Relaxed point defects in GdNiAl4 (Cmcm)

Each is one defect in a periodic cell, named by the atoms that it adds and removes. Nearby atoms may have rearranged, and its site needn't be the most stable one. Unless it was free, the lattice is the bulk crystal's, which may come from another functional.

One interstitial H atom (Al16Gd4HNi4, net moment 0.1 μB), relaxed in r2SCAN with the lattice free:
25
Lattice="-4.0574 0 0 0 0.0059 -6.5858 0 -15.5572 0.0139" pbc="T T T"
Al -4.024 0 -6.567
Al -1.995 -7.755 -6.533
Al -4.024 -12.572 -6.229
Al -1.995 -4.801 -6.221
Al -1.995 -14.349 -4.921
Ni -1.995 -12.063 -4.931
Al -4.024 -6.531 -4.941
Ni -4.024 -4.241 -4.922
Gd -1.995 -1.789 -4.92
Gd -4.024 -9.563 -4.805
H -1.995 -9.29 -3.758
Al -4.024 -12.64 -3.624
Al -1.995 -4.755 -3.632
Al -1.995 -7.58 -3.275
Al -4.024 -0.006 -3.278
Al -1.995 -10.941 -2.874
Al -4.024 -2.95 -2.922
Gd -1.995 -13.8 -1.611
Ni -4.024 -11.262 -1.647
Gd -4.024 -5.973 -1.647
Ni -1.995 -3.512 -1.623
Al -1.995 -1.226 -1.625
Al -4.024 -8.973 -1.493
Al -1.995 -10.715 -0.297
Al -4.024 -2.958 -0.331
